Relaxed structures: P42/mnm TiO2(100) on P42/mnm GeO2(100)

1 cell of TiO2(100) on 1 of GeO2(100), with [001] along [001]; the film is strained by −2.8% and −4.1% in the plane and +4.1% along its normal. The learned potential PET-MAD placed the film on the substrate, for up to three pairs of terminations. DFT then relaxed up to 6 Å on each side of the interface, with the rest of the substrate held and the rest of the film rigid, and the same atoms of each slab alone.

The strained slab of P42/mnm TiO2(100) alone (16 O and 8 Ti atoms), relaxed in r2SCAN+rVV10:
24
Lattice="2.8753 0 0 0 4.3996 0 0 0 32" pbc="T T F"
O 0 1.556 6.723
Ti 1.438 2.116 7.704
O 0 3.318 8.448
O 1.438 1.032 9.199
Ti 2.874 4.361 10.006
O 1.438 3.469 10.875
O 0 1.268 11.549
Ti 1.438 2.182 12.417
O 0 3.092 13.311
O 1.437 0.888 13.908
Ti 0 4.382 14.804
O 1.438 3.474 15.7
O 0.002 1.278 16.297
Ti 1.438 2.182 17.194
O 0 3.092 18.088
O 1.437 0.888 18.685
Ti 0 4.382 19.582
O 1.439 3.484 20.461
O 0.001 1.284 21.117
Ti 1.433 2.156 21.993
O 0 3.224 22.811
O 1.439 1.117 23.549
Ti 2.873 4.313 24.293
O 1.435 3.755 25.274
